Relaxed crystal structures

ScPtAs (Pnma), relaxed in r2SCAN+rVV10:
{"group": "Pnma", "cell": {"a": 6.689, "b": 3.96, "c": 7.647}, "sites": [["Sc", "4c", 0.0341, 0.25, 0.186], ["Pt", "4c", 0.1454, 0.25, 0.5635], ["As", "4c", 0.7405, 0.25, 0.6221]]}

ScPdAs (Pnma), relaxed in r2SCAN+rVV10:
{"group": "Pnma", "cell": {"a": 6.699, "b": 3.925, "c": 7.709}, "sites": [["Sc", "4c", 0.0381, 0.25, 0.1875], ["Pd", "4c", 0.1386, 0.25, 0.5623], ["As", "4c", 0.7385, 0.25, 0.6236]]}

ScNiAs (F-43m), relaxed in r2SCAN+rVV10:
{"group": "F-43m", "cell": {"a": 5.775}, "sites": [["Sc", "4a", 0, 0, 0], ["Ni", "4c", 0.25, 0.25, 0.25], ["As", "4b", 0.5, 0.5, 0.5]]}

ScNiAs (P-62m), relaxed in r2SCAN+rVV10:
{"group": "P-62m", "cell": {"a": 6.42, "c": 3.789}, "sites": [["Sc", "3g", 0.5862, 0, 0.5], ["Ni", "3f", 0.2521, 0, 0], ["As", "2c", "1/3", "2/3", 0], ["As", "1b", 0, 0, 0.5]]}
